Relaxed structures from a DFT study of interstitial H next to interstitial O in Ge (Fd-3m)

They can include metastable forms and reference structures, such as a clean host or a free molecule. Learned potentials proposed many of the starting structures, and made any amorphous part.

A periodic cell (Ge256HO, charge +1), relaxed in HSE06:
258
Lattice="-11.372 11.372 11.372 11.372 -11.372 11.372 11.372 11.372 -11.372" pbc="T T T"
Ge 8.533 8.529 -8.525
Ge 7.109 7.108 -7.104
Ge 12.791 7.108 -7.107
Ge 9.957 9.964 -7.109
Ge 8.526 5.685 -5.682
Ge 14.214 5.687 -5.686
Ge 5.686 8.528 -5.685
Ge 11.374 8.534 -5.689
Ge 8.53 11.374 -5.685
Ge 7.102 4.262 -4.261
Ge 12.791 4.266 -4.266
Ge 9.951 7.11 -4.268
Ge 7.108 9.95 -4.265
Ge 4.265 12.793 -4.265
Ge 9.948 12.791 -4.257
Ge 7.106 15.633 -4.264
Ge 8.528 2.845 -2.843
Ge 14.211 2.845 -2.844
Ge 5.672 5.678 -2.841
Ge 11.372 5.689 -2.846
Ge 17.056 5.684 -2.844
Ge 2.849 8.533 -2.844
Ge 8.528 8.527 -2.846
Ge 5.69 11.376 -2.846
Ge 11.372 11.369 -2.841
Ge 2.845 14.214 -2.843
Ge 2.844 19.896 -2.843
Ge 7.11 1.423 -1.421
Ge 12.793 1.421 -1.422
Ge 4.251 4.254 -1.405
Ge 9.953 4.265 -1.425
Ge 15.632 4.265 -1.425
Ge 1.423 7.124 -1.41
Ge 7.107 7.103 -1.425
Ge 12.794 7.108 -1.425
Ge 9.949 9.948 -1.421
Ge 4.271 9.957 -1.421
Ge 1.422 12.795 -1.422
Ge 7.109 12.797 -1.421
Ge 4.265 15.636 -1.422
Ge 1.426 18.474 -1.421
Ge 8.528 0 0.001
Ge 14.211 0.001 0.003
Ge 11.371 2.839 -0.006
Ge 17.047 2.838 -0.004
Ge 5.696 2.851 0.005
Ge 8.533 5.688 -0.005
Ge 14.213 5.686 -0.003
Ge 2.946 5.803 0.009
Ge 0.003 8.547 0.003
Ge 11.374 8.529 -0.003
Ge 5.736 8.575 -0.007
Ge 2.846 11.376 -0.003
Ge 8.546 11.389 -0.003
Ge 0.011 14.213 0.012
Ge 5.686 14.217 -0.001
Ge 2.845 17.056 0.003
H 1.782 2.48 0.712
O 1.097 3.166 0.712
Ge 7.102 -1.416 1.421
Ge 12.791 -1.422 1.423
Ge 21.204 1.318 1.413
Ge 9.952 1.419 1.419
Ge 15.632 1.418 1.425
Ge 4.26 1.453 1.429
Ge 7.12 4.271 1.427
Ge 12.795 4.253 1.41
Ge 18.461 4.261 1.419
Ge 9.955 7.106 1.416
Ge 15.635 7.107 1.417
Ge 4.347 7.189 1.448
Ge 1.426 9.961 1.426
Ge 7.137 9.979 1.424
Ge -1.422 12.795 1.425
Ge 4.263 12.797 1.418
Ge 1.425 15.637 1.428
Ge -1.424 18.475 1.427
Ge 1.413 21.312 1.417
Ge 1.777 4.59 1.773
Ge 8.525 -2.839 2.845
Ge 14.211 -2.845 2.843
Ge 0.01 0.013 2.827
Ge 5.673 0 2.847
Ge 11.372 -0.001 2.844
Ge 17.051 -0.007 2.843
Ge 8.534 2.838 2.843
Ge 14.213 2.842 2.844
Ge 19.884 2.841 2.832
Ge 11.371 5.667 2.824
Ge 17.05 5.688 2.845
Ge -2.847 8.531 2.847
Ge 8.544 8.537 2.837
Ge 14.214 8.526 2.838
Ge -0.001 11.376 2.846
Ge 5.685 11.377 2.835
Ge -2.844 14.214 2.847
Ge 2.843 14.215 2.844
Ge -0.001 17.056 2.847
Ge 2.841 19.899 2.843
Ge -0.039 5.747 2.91
Ge 5.729 5.71 2.858
Ge 2.854 8.552 2.852
Ge 3.01 2.891 3.037
Ge 12.797 7.077 4.234
Ge 7.108 -4.262 4.266
Ge 12.79 -4.265 4.263
Ge 4.258 -1.424 4.267
Ge 9.952 -1.422 4.265
Ge 15.632 -1.426 4.268
Ge 1.427 1.448 4.272
Ge 7.112 1.42 4.265
Ge 12.794 1.419 4.265
Ge 18.475 1.415 4.266
Ge -1.428 4.242 4.274
Ge 9.955 4.258 4.262
Ge 15.635 4.262 4.266
Ge 1.44 7.144 4.303
Ge 7.138 7.126 4.279
Ge -1.42 9.952 4.266
Ge 4.271 9.965 4.275
Ge 9.96 9.951 4.256
Ge -4.266 12.791 4.265
Ge 1.419 12.797 4.266
Ge 7.1 12.797 4.252
Ge -1.425 15.636 4.268
Ge 4.259 15.64 4.259
Ge 4.404 4.32 4.399
Ge 11.368 8.481 5.639
Ge 8.532 -5.685 5.687
Ge 5.686 -2.843 5.687
Ge 11.375 -2.842 5.686
Ge 2.843 0.003 5.686
Ge 8.532 -0.004 5.686
Ge 14.215 -0.001 5.687
Ge 0.003 2.846 5.705
Ge 11.375 2.84 5.687
Ge 17.057 2.842 5.685
Ge -2.849 5.683 5.684
Ge 2.856 5.703 5.721
Ge 8.541 5.678 5.69
Ge 14.215 5.683 5.686
Ge -5.687 8.529 5.686
Ge -0.002 8.55 5.71
Ge 5.688 8.531 5.688
Ge -2.844 11.373 5.687
Ge 2.838 11.379 5.689
Ge 8.512 11.362 5.663
Ge -0.002 14.217 5.688
Ge 5.673 14.212 5.672
Ge 5.762 2.83 5.762
Ge 12.806 9.874 7.032
Ge 4.263 -4.264 7.107
Ge 9.953 -4.259 7.11
Ge 15.634 -4.266 7.107
Ge 1.422 -1.42 7.109
Ge 7.107 -1.421 7.108
Ge 12.794 -1.421 7.109
Ge 4.268 1.42 7.116
Ge 9.953 1.421 7.108
Ge 1.426 4.269 7.121
Ge 12.796 4.261 7.107
Ge -7.104 7.104 7.108
Ge -1.423 7.104 7.107
Ge 4.274 7.124 7.131
Ge 9.958 7.095 7.104
Ge -4.265 9.95 7.106
Ge 7.105 9.948 7.106
Ge 1.424 9.963 7.121
Ge -1.423 12.794 7.108
Ge 4.257 12.798 7.105
Ge 9.933 12.78 7.073
Ge 7.086 15.638 7.084
Ge 7.155 4.268 7.155
Ge 11.316 11.232 8.395
Ge 11.394 -5.68 8.52
Ge 2.845 -2.842 8.529
Ge 8.531 -2.841 8.531
Ge 5.689 -0.003 8.535
Ge 11.374 0.001 8.528
Ge -2.843 2.846 8.531
Ge 2.844 2.838 8.535
Ge -5.686 5.684 8.529
Ge -0.003 5.689 8.534
Ge 5.685 5.676 8.538
Ge 11.378 5.681 8.532
Ge -2.846 8.528 8.528
Ge 2.839 8.536 8.542
Ge 8.51 8.498 8.515
Ge -5.684 11.378 8.527
Ge -0.004 11.377 8.535
Ge 5.671 11.365 8.519
Ge 8.492 14.196 8.491
Ge 8.559 2.839 8.56
Ge 9.889 -7.069 9.884
Ge 7.105 -4.261 9.947
Ge 9.948 -1.414 9.949
Ge -4.269 7.111 9.949
Ge 9.926 9.907 9.935
Ge -7.108 9.963 9.947
Ge 7.084 12.782 9.941
Ge 4.265 -1.422 9.953
Ge 1.419 1.419 9.953
Ge 7.11 1.422 9.955
Ge -1.424 4.268 9.953
Ge 4.261 4.259 9.956
Ge 9.969 4.266 9.97
Ge 1.418 7.109 9.955
Ge 7.099 7.092 9.957
Ge -1.424 9.949 9.95
Ge 4.259 9.952 9.958
Ge 11.045 -8.885 11.021
Ge 8.447 11.289 11.346
Ge 8.513 -5.684 11.383
Ge 5.686 -2.844 11.373
Ge 2.844 0 11.372
Ge 8.529 0.001 11.376
Ge 0.001 2.847 11.371
Ge 5.687 2.841 11.376
Ge -2.847 5.691 11.372
Ge 2.833 5.677 11.372
Ge 8.53 5.681 11.377
Ge -5.692 8.534 11.373
Ge -0.004 8.53 11.374
Ge 5.657 8.499 11.369
Ge 11.365 8.516 11.367
Ge -8.561 11.376 11.365
Ge 9.948 -4.249 12.782
Ge 1.423 -1.423 12.79
Ge 7.108 -1.422 12.793
Ge -1.413 1.431 12.794
Ge 4.264 1.42 12.794
Ge -4.266 4.268 12.791
Ge 1.417 4.263 12.795
Ge 7.107 4.262 12.797
Ge -7.108 7.108 12.793
Ge -1.427 7.111 12.794
Ge 4.247 7.09 12.797
Ge 7.061 9.9 12.801
Ge 0.005 0.003 14.21
Ge 5.686 -0.001 14.213
Ge -2.845 2.846 14.211
Ge 2.845 2.845 14.213
Ge -5.685 5.688 14.216
Ge -0.004 5.688 14.213
Ge 5.688 5.687 14.215
Ge 7.105 -4.267 15.635
Ge 4.267 -1.425 15.631
Ge 1.426 1.42 15.63
Ge -1.425 4.267 15.632
Ge 4.267 4.264 15.635
Ge 2.844 -0.004 17.05
Ge -0.005 2.838 17.045
Ge 5.684 2.842 17.057
Ge 2.845 5.688 17.051
Ge 4.261 1.421 18.48
Ge 1.418 4.261 18.461
Ge 2.816 2.837 19.894
Ge 1.373 1.254 21.129

A periodic cell (Ge256HO, charge +1), relaxed in r2SCAN:
258
Lattice="-11.3521 11.3521 11.3521 11.3521 -11.3521 11.3521 11.3521 11.3521 -11.3521" pbc="T T T"
Ge 8.517 8.515 -8.51
Ge 14.188 8.512 -8.514
Ge 7.096 7.096 -7.091
Ge 12.768 7.096 -7.095
Ge 9.94 9.949 -7.097
Ge 8.51 5.676 -5.672
Ge 14.188 5.678 -5.676
Ge 5.675 8.514 -5.675
Ge 11.353 8.52 -5.679
Ge 8.515 11.355 -5.675
Ge 7.089 4.255 -4.253
Ge 12.768 4.26 -4.258
Ge 9.933 7.099 -4.261
Ge 7.095 9.933 -4.258
Ge 4.256 12.771 -4.257
Ge 7.093 15.606 -4.257
Ge 9.93 12.77 -4.249
Ge 8.513 2.841 -2.838
Ge 14.185 2.841 -2.839
Ge 5.66 5.668 -2.835
Ge 11.351 5.68 -2.841
Ge 17.025 5.675 -2.84
Ge 2.843 8.519 -2.839
Ge 8.513 8.512 -2.841
Ge 11.351 11.349 -2.836
Ge 5.679 11.357 -2.841
Ge 2.839 14.19 -2.838
Ge 5.676 17.026 -2.838
Ge 2.839 19.862 -2.838
Ge 7.096 1.421 -1.418
Ge 12.77 1.419 -1.42
Ge 4.24 4.247 -1.401
Ge 9.934 4.259 -1.423
Ge 15.604 4.259 -1.422
Ge 1.42 7.113 -1.407
Ge 7.093 7.091 -1.423
Ge 12.771 7.097 -1.422
Ge 4.263 9.94 -1.419
Ge 9.931 9.931 -1.419
Ge 1.419 12.773 -1.419
Ge 7.096 12.775 -1.418
Ge 4.256 15.609 -1.419
Ge 1.423 18.443 -1.419
Ge 8.512 0 0.001
Ge 14.185 0.002 0.004
Ge 5.685 2.847 0.006
Ge 11.35 2.834 -0.007
Ge 17.016 2.833 -0.004
Ge 8.517 5.679 -0.005
Ge 14.187 5.676 -0.003
Ge 2.938 5.794 0.01
Ge 0.001 8.533 0.003
Ge 11.354 8.515 -0.003
Ge 5.726 8.561 -0.007
Ge 2.84 11.357 -0.003
Ge 8.53 11.37 -0.003
Ge 0.01 14.189 0.013
Ge 5.675 14.193 -0.001
Ge 2.84 17.027 0.003
H 1.791 2.465 0.711
O 1.103 3.153 0.71
Ge 7.089 -1.413 1.419
Ge 12.768 -1.419 1.42
Ge 21.167 1.319 1.41
Ge 9.934 1.417 1.417
Ge 15.604 1.417 1.423
Ge 4.251 1.452 1.428
Ge 12.772 4.246 1.407
Ge 7.107 4.264 1.425
Ge 18.428 4.255 1.417
Ge 9.937 7.094 1.414
Ge 15.606 7.095 1.415
Ge 4.339 7.177 1.445
Ge 1.423 9.945 1.423
Ge 7.124 9.962 1.422
Ge -1.42 12.773 1.422
Ge 4.254 12.776 1.416
Ge 1.422 15.611 1.426
Ge -1.422 18.443 1.424
Ge 1.409 21.275 1.414
Ge 1.775 4.584 1.772
Ge 8.51 -2.833 2.84
Ge 14.185 -2.839 2.838
Ge 0.01 0.016 2.821
Ge 5.662 0 2.842
Ge 11.352 0 2.839
Ge 17.02 -0.006 2.839
Ge 8.518 2.834 2.838
Ge 14.188 2.838 2.839
Ge 19.848 2.836 2.827
Ge 11.35 5.657 2.818
Ge 17.019 5.679 2.84
Ge -2.843 8.517 2.842
Ge 2.848 8.538 2.848
Ge 8.529 8.523 2.832
Ge 14.188 8.512 2.833
Ge -0.002 11.357 2.842
Ge 5.673 11.357 2.83
Ge -2.84 14.19 2.842
Ge 2.837 14.191 2.84
Ge -0.002 17.026 2.842
Ge -0.04 5.733 2.901
Ge 5.719 5.702 2.854
Ge 3.007 2.888 3.035
Ge 12.774 7.064 4.226
Ge 9.942 9.934 4.248
Ge 7.086 12.775 4.244
Ge 7.094 -4.254 4.259
Ge 12.767 -4.257 4.255
Ge 4.249 -1.42 4.259
Ge 9.934 -1.419 4.258
Ge 15.603 -1.423 4.26
Ge 1.424 1.447 4.265
Ge 7.099 1.418 4.258
Ge 12.771 1.417 4.257
Ge 18.442 1.413 4.258
Ge -1.427 4.235 4.267
Ge 9.937 4.251 4.255
Ge 15.607 4.255 4.258
Ge 1.436 7.131 4.293
Ge 7.125 7.115 4.271
Ge -1.418 9.935 4.259
Ge 4.263 9.948 4.268
Ge -4.259 12.769 4.258
Ge 1.416 12.775 4.259
Ge -1.424 15.609 4.261
Ge 4.251 15.613 4.252
Ge 4.398 4.314 4.395
Ge 11.347 8.466 5.628
Ge 8.516 -5.675 5.677
Ge 5.675 -2.837 5.678
Ge 11.354 -2.837 5.676
Ge 2.837 0.004 5.676
Ge 8.516 -0.004 5.677
Ge 14.189 0 5.677
Ge 0.002 2.842 5.695
Ge 11.354 2.836 5.677
Ge 17.026 2.837 5.675
Ge -2.845 5.674 5.674
Ge 2.85 5.694 5.712
Ge 8.526 5.668 5.68
Ge 14.189 5.674 5.676
Ge -5.678 8.514 5.676
Ge -0.002 8.534 5.699
Ge 5.677 8.517 5.678
Ge 8.496 11.343 5.652
Ge -2.84 11.354 5.677
Ge 2.832 11.359 5.679
Ge -0.003 14.192 5.678
Ge 5.663 14.188 5.663
Ge 5.753 2.826 5.753
Ge 12.783 9.856 7.018
Ge 4.255 -4.256 7.094
Ge 9.935 -4.251 7.098
Ge 15.605 -4.258 7.095
Ge 1.419 -1.416 7.096
Ge 7.094 -1.418 7.096
Ge 12.771 -1.417 7.097
Ge 4.26 1.418 7.104
Ge 9.935 1.42 7.096
Ge 1.423 4.262 7.108
Ge 7.143 4.261 7.144
Ge 12.773 4.254 7.095
Ge -7.092 7.092 7.095
Ge -1.421 7.093 7.094
Ge 4.265 7.113 7.119
Ge 9.94 7.083 7.091
Ge -4.259 9.933 7.094
Ge 1.421 9.945 7.108
Ge 7.092 9.932 7.093
Ge -1.422 12.773 7.096
Ge 4.249 12.776 7.092
Ge 9.914 12.758 7.06
Ge 7.074 15.611 7.073
Ge 11.294 11.21 8.377
Ge 11.374 -5.669 8.505
Ge 2.839 -2.836 8.514
Ge 8.515 -2.835 8.516
Ge 5.678 -0.003 8.52
Ge 11.354 0.002 8.513
Ge -2.839 2.842 8.516
Ge 2.838 2.834 8.521
Ge 8.545 2.834 8.546
Ge -0.003 5.68 8.519
Ge 5.674 5.667 8.523
Ge 11.358 5.672 8.517
Ge -2.841 8.514 8.513
Ge 2.833 8.523 8.527
Ge 8.494 8.483 8.5
Ge 5.66 11.346 8.504
Ge -5.675 11.359 8.512
Ge -0.005 11.358 8.519
Ge 8.478 14.173 8.478
Ge 9.875 -7.055 9.87
Ge 7.092 -4.253 9.929
Ge 4.257 -1.419 9.935
Ge 9.93 -1.411 9.932
Ge 1.415 1.417 9.935
Ge 7.096 1.42 9.938
Ge -1.422 4.261 9.935
Ge 4.253 4.252 9.939
Ge -4.263 7.099 9.931
Ge 1.415 7.097 9.938
Ge 7.085 7.08 9.939
Ge -7.096 9.946 9.93
Ge -1.422 9.932 9.933
Ge 4.251 9.935 9.941
Ge 9.907 9.89 9.918
Ge 7.071 12.761 9.924
Ge 9.952 4.259 9.954
Ge 11.025 -8.871 11
Ge 5.646 8.484 11.35
Ge 11.344 8.502 11.347
Ge 8.431 11.27 11.326
Ge -8.547 11.357 11.344
Ge 8.497 -5.673 11.364
Ge 5.675 -2.838 11.354
Ge 2.838 0 11.352
Ge 8.513 0.002 11.357
Ge 0 2.843 11.351
Ge 5.676 2.837 11.356
Ge -2.843 5.682 11.352
Ge 2.827 5.668 11.352
Ge 8.514 5.672 11.358
Ge -5.683 8.519 11.353
Ge -0.004 8.516 11.355
Ge 9.929 -4.241 12.76
Ge 1.419 -1.419 12.768
Ge 7.095 -1.418 12.77
Ge -1.412 1.43 12.771
Ge 4.256 1.418 12.771
Ge -4.26 4.261 12.769
Ge 1.413 4.256 12.773
Ge 7.094 4.255 12.775
Ge -7.096 7.096 12.771
Ge -1.425 7.099 12.772
Ge 4.238 7.078 12.775
Ge 7.048 9.883 12.779
Ge 0.005 0.004 14.185
Ge 5.676 -0.001 14.188
Ge -2.841 2.842 14.186
Ge 2.84 2.841 14.188
Ge -5.676 5.679 14.191
Ge -0.005 5.679 14.188
Ge 5.677 5.678 14.191
Ge 7.092 -4.258 15.608
Ge 4.259 -1.422 15.603
Ge 1.423 1.419 15.603
Ge -1.424 4.26 15.605
Ge 4.259 4.258 15.607
Ge 2.839 -0.004 17.02
Ge -0.006 2.833 17.015
Ge 5.673 2.838 17.028
Ge 2.839 5.679 17.021
Ge 4.253 1.42 18.448
Ge 1.415 4.255 18.429
Ge 2.809 2.832 19.859
Ge 1.368 1.249 21.088
